Relaxed point defects in Ag2ZnGeTe4 (I-4)

Each is one defect in a periodic cell, named by the atoms that it adds and removes. Nearby atoms may have rearranged, and its site needn't be the most stable one. Unless it was free, the lattice is the bulk crystal's, which may come from another functional.

One Ag vacancy (Ag15Ge8Te32Zn8), relaxed in r2SCAN+rVV10:
63
Lattice="-12.6344 0 0 0 -12.6344 0 18.9516 18.9516 12.0141" pbc="T T T"
Ag -6.317 -6.317 0
Ag 0 -6.317 0.008
Zn -3.069 -9.532 0.051
Zn -9.565 -3.103 0.051
Te 1.603 -1.322 1.298
Te -1.603 1.322 1.298
Te -4.578 -7.89 1.475
Te 1.689 -7.911 1.491
Te -8.056 -4.744 1.475
Te -1.689 -4.723 1.491
Te -4.634 -1.574 1.505
Te -8 1.574 1.505
Ag 0.093 -3.029 2.881
Ag -0.093 3.029 2.881
Ge -3.128 -6.318 2.992
Ge 3.128 -6.317 2.992
Ag -6.329 -3.185 3.01
Ge -3.146 0.027 2.957
Ge 3.146 -0.027 2.957
Ag -6.305 3.185 3.01
Te -4.707 -4.879 4.517
Te 1.56 -4.82 4.473
Te -1.603 -1.461 4.485
Te 4.703 -1.469 4.514
Te -4.703 1.469 4.514
Te 1.603 1.461 4.485
Te -1.56 4.82 4.473
Te 4.707 4.879 4.517
Zn 0 0 5.976
Zn 6.317 0 6.007
Ag 3.136 3.169 6
Ag 9.486 3.182 6.014
Zn 0 6.317 6.007
Zn 6.317 6.317 6.039
Ag -3.136 9.465 6
Ag 3.148 9.453 6.014
Te 4.848 1.615 7.5
Te 11.196 1.61 7.497
Te 7.778 4.714 7.529
Te 1.497 4.757 7.541
Te 4.856 7.92 7.529
Te 11.137 7.877 7.541
Te 1.438 11.024 7.497
Te 7.786 11.02 7.5
Ge 12.635 3.189 9.022
Ge 12.634 9.446 9.022
Ag 3.132 12.647 9.004
Ag 9.502 12.622 9.004
Ge 6.29 3.171 9.057
Ag 3.289 6.224 9.133
Ag 9.346 6.41 9.133
Ge 6.345 9.463 9.057
Te 11.04 4.628 10.523
Te 14.228 8.006 10.523
Te 11.061 10.895 10.539
Te 4.743 10.952 10.509
Te 7.891 14.317 10.509
Te 14.207 14.374 10.539
Te 4.995 4.714 10.716
Te 7.639 7.92 10.716
Ag 12.634 6.317 12.007
Zn 9.42 9.386 11.963
Zn 15.849 15.883 11.963
